Relaxed structures: Ru3Ga on amorphous Al2O3

The learned potential PET-MAD made the oxide and the electrode by melting and quenching. DFT then relaxed the atoms toward forces of 0.1 eV/Å.

A periodic stack of oxide and electrode (Al58Ga21O87Ru61), relaxed in r2SCAN:
227
Lattice="10.5 0 0 0 10.5 0 0 0 26.8725" pbc="T T T"
O 7.612 8.544 0.147
Al 10.005 3.474 0.41
O 2.043 6.163 0.523
O 6.994 5.764 0.743
Al 0.381 6.532 0.707
O 1.297 3.412 1.027
O 4.194 4.734 1.168
O 9.147 2.062 1.254
O 6.465 3.2 1.312
O 9.949 5.105 1.331
O 2.72 9.724 1.374
O 6.688 0.361 1.524
Al 4.893 0.055 1.627
Al 10.062 0.52 1.558
O 3.967 1.786 1.696
Al 7.473 1.871 1.839
Al 7.297 9.162 1.812
Al 2.951 5.754 1.936
O 0.396 7.838 1.97
Al 4.843 3.279 2.059
O 5.53 8.777 2.063
O 1.015 1.22 2.184
O 9.042 9.77 2.356
Al 6.997 6.066 2.502
Al 1.943 8.557 2.452
O 7.848 7.622 2.688
Al 1.432 3.026 2.768
O 3.174 7.349 2.78
Al 2.611 0.635 2.871
Al 9.597 4.883 3.053
Al 9.507 8.08 3.159
O 7.876 4.717 3.26
O 2.222 4.81 3.279
O 4.266 0.063 3.405
Al 4.794 7.863 3.403
O 5.534 6.245 3.478
O 7.463 2.003 3.551
O 10.422 3.452 3.658
O 5.342 3.639 3.722
O 1.635 9.724 3.735
O 2.433 2.105 3.908
O 9.86 6.362 3.854
Al 7.118 3.577 4.434
O 9.76 0.79 4.892
Al 4.915 4.97 4.88
O 9.945 8.524 4.879
Al 7.98 1.134 5.01
Al 2.362 5.317 5.047
O 4.958 8.631 5.007
Al 4.954 10.445 5.049
Al 0.459 9.951 5.091
Al 10.128 2.533 5.169
O 3.772 6.37 5.4
O 6.58 0.315 5.463
Al 2.793 2.376 5.588
O 8.436 2.847 5.582
O 3.442 3.998 5.6
Al 9.91 6.841 5.557
O 6.433 4.65 5.747
O 0.929 5.901 5.881
O 3.728 0.914 6.067
O 1.078 2.707 6.136
O 8.418 6.578 6.47
Al 4.549 7.637 6.451
O 1.302 10.157 6.535
Al 7.107 5.492 7.199
Al 2.815 10.384 7.289
O 5.71 6.693 7.414
O 3.784 8.9 7.388
Ga 1.003 5.718 7.817
Ga 0.666 2.95 8.042
Ga 8.55 7.981 7.955
Ru 9.691 4.678 9.238
Ru 0.181 7.541 9.202
Ga 5.913 6.62 9.448
Ga 0.848 9.89 9.361
Ru 9.14 2.095 9.51
Ga 2.751 6.908 9.464
Ru 8.745 9.91 9.524
Ga 4.238 1.471 9.649
Ru 3.642 9.433 9.585
Ru 7.108 4.07 9.704
Ga 4.509 4.207 9.738
Ru 1.997 4.422 9.674
Ru 1.703 1.624 9.775
Ru 6.824 1.215 9.95
Ru 6.338 9.139 9.872
Ru 8.353 6.657 10.046
Ru 0.228 3.272 11.247
Ru 0.358 5.943 11.188
Ru 1.845 8.317 11.3
Ru 10.155 0.66 11.482
Ru 4.614 7.902 11.513
Ru 9.806 8.521 11.465
Ru 5.04 10.469 11.641
Ru 2.509 0.275 11.723
Ru 2.8 3.077 11.747
Ru 3.106 5.761 11.7
Ga 8.352 4.79 11.782
Ru 8.227 2.301 11.92
Ga 5.575 2.816 11.853
Ru 5.787 5.588 11.867
Ga 7.242 7.755 11.876
Ru 7.752 10.246 11.858
Ru 9.665 6.293 13.284
Ru 1.185 1.822 13.371
Ru 1.445 4.517 13.41
Ru 0.862 9.655 13.385
Ga 1.77 7.113 13.469
Ru 6.073 9.11 13.645
Ga 3.497 9.3 13.641
Ru 3.769 1.49 13.702
Ru 4.136 4.27 13.708
Ru 6.515 1.205 13.803
Ru 9.586 3.542 13.811
Ru 9.134 0.803 13.885
Ru 6.885 3.934 13.977
Ru 4.446 6.881 13.963
Ru 8.846 8.638 13.954
Ru 7.026 6.642 14.101
Ru 2.154 0.416 15.42
Ru 5.191 2.681 15.43
Ru 2.55 3.01 15.418
Ru 2.776 5.649 15.406
Ru 0.112 7.12 15.416
Ru 4.832 0.018 15.593
Ru 8.035 2.343 15.615
Ru 8.453 5.227 15.57
Ru 7.552 10.194 15.582
Ru 5.528 5.264 15.742
Ru 10.355 9.772 15.674
Ru 0.138 1.951 15.843
Ga 0.388 4.528 15.935
Ru 2.502 8.329 15.911
Ru 5.879 8.013 15.999
Ru 8.534 8.012 16.548
Ga 6.309 1.182 17.298
Ga 4.071 6.905 17.326
Ru 3.59 1.697 17.463
Ru 3.364 4.4 17.55
Ru 1.501 6.191 17.59
Ga 6.918 6.419 17.645
Ru 1.113 0.442 17.731
Ru 7.888 4.044 17.675
Ru 9.54 6.004 17.748
Ga 8.926 10.265 17.745
Ru 1.31 3.004 17.791
Ga 0.467 8.438 17.931
Ga 3.377 9.688 17.86
Ga 5.528 3.535 17.99
Ru 9.241 2.141 18.078
O 3.955 8.74 19.612
O 2.516 4.006 19.752
Al 2.774 5.785 19.87
O 8.409 2.2 20.129
Al 9.049 4.978 20.117
O 7.035 10.013 20.181
Al 5.534 9.072 20.279
O 6.544 7.574 20.437
O 9.709 8.589 20.533
O 7.343 4.883 20.595
O 1.911 7.165 20.733
O 10.378 3.829 20.76
Al 8.031 8.605 20.81
Al 7.3 1.116 20.94
Al 1.694 3.165 21.047
Al 6.062 5.943 21.035
O 0.724 1.535 21.068
O 4.215 5.904 21.077
Al 3.241 8.338 21.339
Al 9.641 2.202 21.441
Al 0.256 7.495 21.366
O 9.762 6.046 21.469
O 5.818 1.553 21.718
O 4.808 9.357 21.863
O 2.841 2.045 22.025
O 2.127 9.557 21.988
O 8.675 0.739 22.09
Al 1.664 0.709 22.262
O 1.864 4.646 22.311
Al 0.062 4.769 22.466
Al 4.48 2.237 22.56
O 7.776 8.635 22.577
Al 3.388 5.468 22.837
O 6.252 6.06 22.849
O 10.051 3.095 23.012
O 4.683 3.943 22.995
O 3.16 7.48 23.025
O 0.393 7.705 23.211
Al 5.331 10.106 23.387
Al 8.518 10.154 23.492
Al 6.784 7.578 23.574
Al 1.714 8.834 23.615
O 0.949 0.131 23.829
O 7.564 3.377 23.819
Al 6.195 4.506 23.75
O 6.874 0.198 23.965
O 4.424 1.073 24.002
O 9.912 5.344 24.105
O 5.403 8.487 24.223
Al 9.334 3.665 24.527
Al 9.625 7.098 24.467
Al 7.384 1.757 24.599
O 3.474 5.727 24.645
O 9.223 8.99 24.616
O 9.032 1.172 24.735
Al 3.943 7.514 24.778
O 7.704 6.901 24.913
O 2.661 8.796 25.207
Al 0.215 0.903 25.309
O 5.864 4.734 25.483
Al 4.663 1.681 25.712
O 0.327 2.827 25.689
O 6.319 2.222 25.874
O 3.605 3.169 25.94
O 1.924 0.957 26.114
O 8.619 3.868 26.196
Al 4.214 5.104 26.159
O 10.107 7.33 26.233
O 4.884 6.97 26.275
Al 9.214 8.899 26.343
Al 6.682 7.067 26.427
Al 2.01 2.678 26.472
Al 2.863 10.022 26.5
O 4.508 0.143 26.627
Al 6.937 4.059 26.711
O 10.174 10.32 26.784

A periodic stack of oxide and electrode (Al58Ga21O87Ru61), relaxed in r2SCAN:
227
Lattice="10.5 0 0 0 10.5 0 0 0 27.5224" pbc="T T T"
O 6.47 3.892 0.139
O 9.273 4.913 0.176
Al 3.13 6.175 0.235
O 6.682 6.376 0.344
Al 0.565 0.792 0.36
Al 6.038 2.184 0.444
O 3.083 4.473 0.529
O 4.254 1.728 0.57
Al 3.809 10.476 0.741
O 1.977 10.17 0.798
Al 2.921 2.866 0.906
O 1.301 6.443 1.032
Al 7.681 5.076 1.084
Al 5.913 7.904 1.121
Al 1.401 8.269 1.073
O 10.033 8.588 1.242
Al 10.385 5.565 1.414
O 4.315 6.975 1.53
O 5.196 9.727 1.584
O 10.403 1.428 1.866
O 6.479 1.731 2.096
O 8.98 6.389 2.199
O 8.318 10.033 2.509
O 2.491 2.619 2.626
O 0.425 4.422 2.633
O 6.862 7.927 2.592
Al 8.708 8.239 2.642
Al 6.556 10.479 2.634
O 7.61 4.387 2.698
O 2.164 8.221 2.75
Al 0.719 2.703 2.824
Al 3.499 6.948 3.143
Al 9.48 0.703 3.329
Al 6.867 2.967 3.499
O 2.903 5.336 3.623
Al 8.341 5.742 3.831
O 8.115 1.696 4.001
O 5.103 3.244 4.047
Al 3.264 3.486 4.074
O 0.1 1.916 4.235
Al 1.092 5.303 4.241
Al 1.32 8.726 4.21
O 6.142 9.862 4.224
O 8.702 7.632 4.343
O 10.426 9.84 4.269
Al 6.298 7.954 4.358
O 4.433 7.7 4.521
O 6.667 6.155 4.59
O 9.81 5.239 4.786
O 1.235 7.054 4.916
O 1.672 3.804 5.085
O 7.432 3.711 5.245
O 2.383 9.568 5.342
O 3.477 2.004 5.444
Al 8.178 2.128 5.771
Al 0.649 2.517 5.779
Al 5.104 2.634 5.805
O 6.418 1.475 6.05
Al 6.669 5.106 6.014
Al 3.658 8.472 5.966
Al 6.28 10.19 5.979
Al 8.525 7.694 6.134
O 6.943 8.499 6.11
Al 10.346 10.188 6.12
O 8.789 0.483 6.36
Al 2.905 0.59 6.402
O 1.098 0.951 6.51
O 9.641 3.117 6.52
O 4.561 9.924 6.5
O 5.253 4.224 6.619
Al 9.584 4.904 6.551
O 10.152 8.438 6.637
O 8.146 5.983 6.732
Al 1.061 7.2 6.756
O 2.719 7.604 7.151
O 0.398 5.719 7.368
Ru 8.202 0.378 8.412
Ru 4.66 0.69 8.383
Ru 5.051 3.582 8.579
Ga 5.224 6.349 9.118
Ru 3.017 7.624 9.398
Ga 0.825 2.89 9.542
Ga 6.23 9.608 9.477
Ru 6.648 1.978 9.62
Ru 0.493 0.218 9.674
Ru 0.919 5.61 9.669
Ru 2.807 10.175 9.745
Ru 3.228 2.312 9.889
Ru 3.328 4.827 9.883
Ru 6.871 4.572 10.016
Ru 8.784 9.307 10.142
Ru 9.064 1.805 10.224
Ru 8.726 6.744 10.267
Ga 0.573 8.137 10.285
Ru 9.357 4.269 10.542
Ru 6.362 7.63 10.991
Ru 4.877 0.652 11.121
Ga 5.099 3.225 11.37
Ru 3.872 8.775 11.515
Ru 2.366 6.589 11.617
Ru 4.891 5.718 11.669
Ru 1.88 1.224 11.775
Ru 1.666 4.023 11.753
Ga 7.492 0.182 11.936
Ru 10.423 6.124 12.008
Ru 7.622 2.766 12.108
Ru 10.102 10.412 12.086
Ru 7.771 5.458 12.234
Ru 10.235 2.532 12.408
Ru 8.343 8.155 12.444
Ru 1.566 9.083 12.758
Ru 5.801 9.28 13.156
Ga 3.563 2.531 13.396
Ru 3.485 0.048 13.55
Ru 5.881 1.433 13.578
Ru 3.199 5.04 13.639
Ga 6.177 6.828 13.587
Ru 5.875 4.237 13.652
Ga 3.623 7.639 13.825
Ru 8.565 3.808 14.101
Ru 8.753 1.297 14.195
Ru 0.612 4.451 14.152
Ru 1.104 7.045 14.182
Ga 9.136 6.564 14.306
Ru 0.908 0.855 14.356
Ga 9.707 9.19 14.355
Ru 2.173 3.057 15.413
Ru 7.194 8.075 15.415
Ru 2.109 9.239 15.418
Ru 6.854 0.067 15.495
Ru 7.346 5.361 15.619
Ru 4.917 6.382 15.744
Ru 4.71 9.037 15.679
Ru 4.415 1.213 15.827
Ru 7.008 2.658 15.754
Ru 10.161 2.699 15.813
Ga 4.723 3.837 15.885
Ga 2.365 5.668 15.891
Ru 10.1 5.302 16.311
Ru 9.859 0.05 16.436
Ru 9.954 7.947 16.663
Ru 1.703 0.994 16.858
Ru 3.212 7.559 17.377
Ru 8.06 1.395 17.637
Ru 8.378 3.931 17.557
Ru 1.434 3.975 17.631
Ga 7.987 9.269 17.642
Ru 5.846 7.809 17.719
Ga 8.189 6.568 17.767
Ru 3.606 9.913 17.849
Ga 5.837 0.375 17.884
Ga 3.458 2.399 17.927
Ru 6.077 5.108 17.889
Ru 1.103 6.573 18
Ga 1.146 9.21 17.987
Ga 10.347 2.178 18.332
Ga 3.622 5.154 18.444
Ga 6.69 2.951 19.203
O 0.608 2.545 20.14
O 3.797 8.926 20.238
O 6.669 7.333 20.427
Al 6.171 5.345 20.632
O 2.077 5.067 20.809
O 0.839 10.045 20.846
O 6.054 3.433 20.936
Al 0.88 6.464 20.865
Al 0.058 1.158 21.048
Al 5.062 7.92 20.979
O 9.787 7.505 21.144
Al 2.384 9.271 21.181
O 4.649 6.091 21.307
O 9.099 0.329 21.474
Al 0.941 3.645 21.575
Al 8.036 7.229 21.565
O 1.945 7.651 21.85
Al 9.792 9.228 21.835
Al 3.468 4.834 21.975
O 7.416 5.667 22.165
O 6.882 0.96 22.265
O 2.485 3.247 22.349
O 0.177 5.143 22.305
O 5.472 9.04 22.303
O 10.286 2.266 22.477
Al 5.948 2.461 22.528
O 8.171 8.643 22.614
O 2.741 10.17 22.719
Al 8.549 1.595 22.817
O 4.752 3.843 23.101
Al 7.018 9.894 23.113
O 7.524 3.083 23.308
O 4.615 1.302 23.365
O 0.127 9.523 23.408
Al 4.444 9.942 23.427
Al 2.474 7.292 23.492
Al 3.391 2.508 23.648
O 3.194 5.73 23.566
Al 7.495 4.779 23.712
Al 1.467 0.091 23.892
Al 0.145 5.441 24.012
O 8.394 0.523 24.296
O 0.905 7.025 24.34
O 3.553 8.425 24.346
O 1.893 1.67 24.485
O 8.971 5.228 24.643
O 5.954 9.796 24.58
Al 4.351 4.901 24.654
Al 0.113 8.529 24.885
O 6.199 5.061 24.958
O 3.424 3.459 25.226
O 0.705 4.341 25.378
O 1.469 9.64 25.45
Al 1.795 2.974 25.7
Al 8.452 1.161 25.918
Al 3.003 8.9 25.935
O 9.426 8.117 25.997
O 9.102 2.681 26.12
Al 9.53 4.28 26.066
O 4.274 5.894 26.289
Al 6.058 9.993 26.289
O 4.291 9.889 26.644
O 6.767 1.091 26.724
Al 5.886 5.325 26.692
O 9.577 0.191 27.018
O 2.561 7.841 27.205
O 1.569 2.221 27.326
Al 8.936 9.026 27.347
O 7.068 8.952 27.384

A periodic stack of oxide and electrode (Al58Ga21O87Ru61), relaxed in r2SCAN:
227
Lattice="10.5 0 0 0 10.5 0 0 0 27.5418" pbc="T T T"
O 10.412 7.457 0.134
O 6.227 0.008 0.185
O 7.011 4.026 0.233
Al 6.026 8.801 0.329
Al 5.314 4.16 0.416
O 0.62 1.764 0.621
O 7.734 8.247 0.739
Al 0.809 3.532 0.848
Al 2.669 5.406 0.918
Al 5.993 1.471 1.007
O 0.782 9.643 1.173
O 4.587 8.593 1.279
Al 8.136 3.681 1.506
O 2.414 3.781 1.664
O 7.677 1.915 1.778
O 9.902 4.049 1.816
O 1.907 6.637 1.912
Al 0.588 7.93 1.884
Al 1.096 0.675 1.998
O 4.991 4.266 2.194
O 5.005 1.635 2.506
Al 7.964 7.889 2.504
O 9.553 7.09 2.583
Al 3.644 2.978 2.7
O 7.791 4.904 2.722
O 6.366 7.129 2.676
O 2.588 1.172 2.77
Al 8.426 0.794 2.948
Al 4.813 7.989 2.861
Al 6.108 5.39 3.033
O 10.216 0.78 3.078
O 7.907 9.582 3.184
Al 9.586 5.354 3.3
Al 4.086 0.479 3.474
O 3.996 6.605 3.547
Al 2.202 6.625 3.73
O 1.313 8.26 3.729
O 4.669 9.383 3.981
O 0.72 5.609 4.158
O 3.218 3.542 4.392
O 8.36 1.374 4.618
O 6.019 5.322 4.757
Al 10.268 0.899 4.879
O 7.994 7.496 4.862
O 8.932 4.855 5
Al 8.046 9.215 4.992
O 4.163 1.193 5.063
O 0.255 2.562 5.149
Al 0.753 8.933 5.288
O 9.672 9.744 5.351
O 1.446 0.081 5.496
Al 1.753 3.411 5.542
Al 7.539 5.931 5.491
Al 4.49 6.097 5.496
O 2.692 6.182 5.522
Al 4.324 2.912 5.774
Al 5.178 9.243 5.794
O 6.79 10.151 5.885
Al 1.012 6.071 5.974
O 5.278 7.554 6.016
Al 7.373 1.459 6.102
Al 9.607 3.617 6.114
O 6.039 2.622 6.238
Al 2.915 0.678 6.278
O 0.741 7.706 6.539
O 2.74 2.423 6.648
O 0.684 4.471 6.608
O 4.56 4.585 6.685
O 3.964 9.904 6.9
O 8.599 2.445 6.985
O 7.411 5.286 7.108
Al 6.211 4.003 7.479
Ga 1.185 8.212 8.631
Ga 3.916 4.722 8.751
Ga 4.432 10.128 8.814
Ga 8.164 5.524 8.93
Ru 5.322 2.02 9.219
Ga 7.703 8.496 9.253
Ru 8.017 2.506 9.393
Ru 1.898 3.539 9.425
Ru 2.574 1.249 9.806
Ru 9.759 7.285 9.83
Ru 6.191 4.334 10.032
Ru 10.331 4.714 10.007
Ru 6.851 0.17 10.095
Ga 10.493 2.051 10.162
Ru 0.114 9.993 10.216
Ru 4.664 6.376 10.399
Ru 2.798 8.992 10.362
Ru 1.793 6.309 10.6
Ru 5.459 8.591 10.687
Ru 3.934 3.069 11.018
Ru 7.26 6.592 11.223
Ru 4.475 0.446 11.367
Ru 8.373 4.093 11.4
Ru 6.506 2.281 11.454
Ru 8.733 8.857 11.626
Ru 8.773 1.099 11.718
Ru 1.437 3.897 11.924
Ru 0.857 8.306 11.866
Ru 9.866 6.288 12.121
Ru 1.914 0.168 12.191
Ga 3.563 5.145 12.218
Ru 3.474 7.691 12.411
Ru 5.987 4.835 12.592
Ru 6.725 10.149 12.654
Ru 0.267 2.122 13.035
Ga 3.226 2.143 13.218
Ru 5.988 7.76 13.22
Ga 10.197 10.124 13.311
Ru 1.627 6.133 13.414
Ru 7.903 3.145 13.64
Ru 4.113 9.993 13.62
Ru 7.872 6.029 13.724
Ga 5.802 1.685 13.963
Ga 9.994 4.46 14.009
Ru 1.892 8.796 14.141
Ru 8.302 8.575 14.193
Ga 4.287 5.452 14.596
Ru 8.277 0.83 14.677
Ru 1.989 3.857 14.677
Ru 10.267 7.022 14.893
Ru 2.099 0.723 15.012
Ru 4.134 7.934 15.106
Ru 6.511 4.412 15.313
Ru 6.258 9.746 15.265
Ga 0.05 1.929 15.564
Ru 4.231 2.95 15.567
Ru 6.561 7.176 15.706
Ru 10.343 9.536 15.729
Ru 2.199 6.431 16.014
Ru 8.574 3.19 16.282
Ru 8.539 5.772 16.414
Ga 4.132 0.295 16.477
Ru 6.423 1.676 16.453
Ru 0.328 4.733 16.455
Ru 2.222 8.958 16.661
Ga 8.389 8.456 16.939
Ga 2.253 2.656 17.059
Ru 4.712 5.891 17.061
Ru 8.737 0.512 17.216
Ru 5.17 8.55 17.386
Ru 0.209 7.071 17.458
Ga 0.871 0.272 17.787
Ru 6.797 4.274 17.95
Ru 0.022 2.643 18.014
Ga 4.379 3.746 18.191
Ru 6.995 6.683 18.213
Ru 2.055 5.007 18.257
Ga 3.14 7.362 18.335
Ru 6.358 10.391 18.301
Ru 9.355 4.961 18.635
Ga 8.051 2.269 18.709
Ga 7.582 8.636 19.522
O 3.522 7.782 20.306
Al 7.301 4.051 20.411
O 5.359 10.385 20.439
O 1.983 5.036 20.518
O 8.711 2.967 20.568
Al 2.232 6.708 20.83
O 0.729 7.634 20.912
Al 4.16 9.245 21.087
O 0.797 2.32 21.166
O 6.036 2.86 21.237
Al 9.044 6.562 21.155
O 2.571 10.175 21.161
O 8.397 8.3 21.33
Al 6.26 1.047 21.416
Al 1.035 9.276 21.411
O 10.277 10.496 21.395
O 3.204 2.684 21.482
Al 9.59 1.821 21.593
Al 1.717 3.75 21.585
O 7.636 5.393 21.619
O 7.961 0.76 21.743
Al 2.143 1.271 21.746
Al 4.62 3.511 22.05
O 4.879 5.276 22.236
Al 8.819 9.794 22.167
O 2.532 6.678 22.63
O 4.599 8.63 22.746
O 9.809 6.446 22.883
O 5.576 0.77 23.021
Al 6.539 5.228 22.973
Al 4.272 6.807 23.198
O 1.007 8.903 23.163
O 9.771 2.476 23.306
Al 0.951 7.16 23.273
O 1.655 1.002 23.43
O 1.709 3.909 23.408
O 6.906 3.67 23.739
O 4.469 3.217 23.81
O 6.176 6.677 23.895
O 9.242 10.01 23.886
Al 5.032 9.9 24.208
Al 5.835 2.073 24.277
Al 0.949 2.431 24.306
Al 0.534 10.255 24.265
Al 8.47 3.077 24.358
Al 3.14 4.144 24.519
Al 9.477 6.054 24.627
O 3.773 5.84 24.794
O 6.742 9.415 24.815
O 7.533 1.662 25.014
O 0.653 6.57 24.966
O 9.184 4.455 25.117
Al 6.824 7.682 25.148
Al 8.152 0.017 25.22
O 4.757 0.96 25.259
O 3.998 8.781 25.256
O 0.201 1.278 25.45
O 2.51 2.899 25.627
O 8.51 7.312 25.565
O 1.034 9.407 25.766
Al 4.163 6.847 26.25
Al 2.684 9.201 26.335
Al 3.609 1.662 26.385
O 5.807 7.491 26.581
O 9.135 10.012 26.644
Al 1.043 6.621 26.657
Al 0.515 0.288 26.933
O 2.596 7.451 26.889
O 2.632 0.341 27.016
Al 9.013 8.293 27.063
O 1.28 4.996 27.357
O 4.774 2.504 27.538
O 4.167 5.433 27.477

A periodic stack of oxide and electrode (Al58Ga21O87Ru61), relaxed in r2SCAN:
227
Lattice="10.5 0 0 0 10.5 0 0 0 27.6716" pbc="T T T"
O 7.911 9.697 0.028
Al 3.66 1.422 0.149
O 4.532 2.983 0.212
O 4.985 0.107 0.435
Al 9.236 5.385 0.399
O 5.635 7.671 0.403
Al 2.051 5.545 0.529
O 8.662 3.683 0.638
Al 4.372 8.958 0.575
Al 6.178 3.376 0.76
Al 9.697 9.69 0.776
Al 6.698 0.148 0.87
O 7.067 1.855 0.935
O 1.099 9.656 0.941
O 9.8 0.945 0.966
O 0.375 5.153 0.98
O 8.165 6.506 1.019
O 2.205 7.209 1.084
Al 1.172 0.936 1.435
Al 6.612 6.671 1.638
Al 8.849 2.233 1.721
O 5.764 4.95 1.69
O 2.99 1.462 1.96
O 2.549 4.666 2.083
O 3.859 9.061 2.27
O 9.29 9.057 2.363
O 0.298 2.615 2.459
O 6.613 9.93 2.517
Al 0.792 4.321 2.552
Al 4.221 4.904 2.673
Al 2.831 7.674 2.673
O 0.898 0.234 3.231
O 4.182 6.585 3.183
O 8.076 2.216 3.272
O 6.875 7.447 3.265
Al 5.031 9.821 3.414
Al 3.631 2.11 3.467
Al 0.192 9.143 3.469
Al 7.907 9.066 3.537
O 5.024 1.052 3.83
O 1.467 7.917 3.755
O 4.486 3.662 3.881
Al 0.646 1.751 4.032
O 0.022 4.774 4.003
Al 6.808 1.53 4.226
Al 5.479 7.15 4.368
O 2.186 2.579 4.455
O 9.42 8.838 4.713
O 7.59 0.033 4.844
O 4.991 8.745 4.752
O 2.341 5.723 5.304
O 5.777 5.705 5.325
O 10.363 1.247 5.482
Al 1.532 7.234 5.485
O 6.47 2.649 5.556
Al 2.211 4.023 5.614
Al 5.207 3.975 5.666
Al 10.061 4.972 5.661
Al 8.909 0.336 6
O 10.412 6.677 6.082
O 8.444 4.639 6.304
Al 9.279 8.02 6.286
O 1.72 8.722 6.346
O 7.685 7.388 6.436
O 0.637 3.712 6.452
O 3.664 3.776 6.566
Al 7.026 5.8 6.677
Al 7.568 3.15 6.939
O 8.717 1.816 7.105
Al 0.1 2.109 7.143
O 9.316 9.565 7.16
O 6.18 4.276 7.275
Al 2.004 9.803 7.635
O 1.36 0.978 7.733
Ga 5.641 9.474 8.21
Ga 3.464 4.625 8.346
Ru 7.139 7.516 8.663
Ga 4.569 7.186 8.916
Ru 5.858 5.053 9.249
Ru 9.181 9.347 9.168
Ru 8.438 5.114 9.295
Ru 2.201 6.451 9.576
Ru 3.359 9.253 9.649
Ga 0.487 4.594 9.661
Ru 5.065 0.749 9.846
Ga 1.907 1.002 9.829
Ru 9.576 2.516 9.905
Ru 4.437 2.956 9.999
Ga 0.983 8.776 10.066
Ru 7.511 0.419 10.205
Ru 7.147 3.047 10.184
Ru 9.65 7.031 10.369
Ru 5.877 8.775 10.742
Ru 7.111 6.558 11.021
Ru 3.285 4.966 11.117
Ru 10.183 0.299 11.169
Ga 8.37 8.794 11.546
Ru 8.987 4.421 11.644
Ru 5.628 4.665 11.721
Ga 2.926 7.716 11.734
Ru 2.784 2.41 11.752
Ru 0.855 5.996 12.008
Ru 4.035 10.466 12.018
Ru 5.641 2.079 12.146
Ru 8.261 1.902 12.247
Ru 0.35 2.674 12.195
Ru 6.708 10.318 12.625
Ru 0.499 8.487 12.711
Ru 1.6 0.33 12.898
Ru 9.025 6.745 12.948
Ru 5.182 8.155 12.996
Ga 2.254 4.332 13.339
Ru 9.15 10.231 13.514
Ru 6.549 6.103 13.601
Ru 3.857 6.097 13.671
Ru 7.914 3.883 13.895
Ga 3.902 1.689 13.997
Ru 10.326 4.553 13.995
Ga 5.393 3.815 14.081
Ru 2.815 8.72 14.095
Ru 9.594 2.083 14.463
Ru 7.35 8.646 14.488
Ru 7.01 1.574 14.586
Ru 1.586 2.382 14.616
Ru 1.22 6.615 14.637
Ru 4.996 10.007 14.581
Ru 9.784 8.166 15.13
Ga 0.693 10.317 15.158
Ga 8.229 6.157 15.412
Ru 3.54 4.044 15.611
Ga 5.589 7.099 15.657
Ru 2.938 0.354 15.983
Ru 8.859 0.085 16.076
Ru 3.226 6.495 16.195
Ru 5.1 1.989 16.34
Ru 9.119 3.895 16.299
Ru 6.431 4.328 16.307
Ru 1.235 4.459 16.477
Ga 6.452 10.22 16.522
Ru 1.649 8.405 16.679
Ru 0.302 2.018 16.845
Ru 10.276 6.375 16.799
Ru 4.199 8.892 16.801
Ru 7.657 2.07 17.123
Ru 7.647 7.961 17.277
Ga 2.75 2.405 17.437
Ga 9.912 8.738 17.864
Ga 1.278 0.042 17.962
Ru 5.485 6.22 18.043
Ga 7.928 5.55 18.07
Ru 3.092 4.896 18.173
Ru 5.155 3.611 18.272
Ga 3.281 7.457 18.644
Ru 5.739 8.998 18.596
Ru 8.013 10.362 18.59
Ga 5.763 1.166 18.812
O 9.018 5.622 19.651
O 3.34 4.208 20.241
O 0.283 8.305 20.404
Al 9.913 4.358 20.502
Al 4.531 5.586 20.519
O 0.322 2.837 20.573
Al 9.765 6.942 20.573
O 8.862 0.434 20.69
O 2.653 1.29 20.932
Al 2.181 2.941 20.888
O 0.437 5.621 21.175
O 8.525 3.576 21.342
Al 9.404 1.96 21.38
O 6.158 5.555 21.384
O 8.377 7.791 21.472
O 3.556 6.488 21.801
Al 8.793 9.555 21.809
Al 1.126 8.6 21.881
O 2.748 9.232 21.932
Al 6.946 6.966 22.206
Al 3.319 0.463 22.294
Al 7.171 4.33 22.276
Al 1.974 5.662 22.275
O 2.047 3.859 22.405
O 10.368 9.546 22.724
Al 3.928 8.078 22.794
O 5.767 8.097 22.808
O 1.254 7.178 22.961
O 7.644 10.098 23.041
O 6.353 3.13 23.102
O 9.5 1.859 23.165
O 3.664 1.93 23.276
O 7.721 5.775 23.336
O 4.359 10.029 23.487
Al 6.088 9.737 23.883
Al 2.753 3.425 24
Al 5.247 2.255 24.09
O 10.189 4.924 24.211
Al 8.202 1.003 24.29
Al 10.178 3.119 24.334
O 2.389 5.331 24.277
Al 0.807 6.365 24.55
O 3.413 7.88 24.492
Al 10.424 9.291 24.471
O 6.408 0.986 24.624
O 9.895 7.539 24.664
O 1.327 2.549 24.815
Al 8.697 6.167 24.81
O 4.268 3.458 25.02
O 1.373 10.024 25.148
O 9.016 10.106 25.196
Al 3.747 9.515 25.335
O 8.817 2.508 25.391
Al 3.206 6.394 25.541
O 5.557 9.035 25.517
O 7.61 7.406 25.729
Al 1.848 1.109 25.798
O 4.988 6.077 25.803
O 3.587 0.757 25.948
O 1.52 6.895 26.169
Al 5.937 7.465 26.246
O 8.916 5.195 26.324
Al 8.557 8.779 26.326
Al 4.692 4.317 26.479
Al 8.165 3.608 26.559
O 6.478 3.966 26.764
O 3.132 5.09 26.952
O 3.206 8.786 26.958
O 10.087 8.467 27.162
Al 1.453 8.331 27.405
O 1.816 1.559 27.5
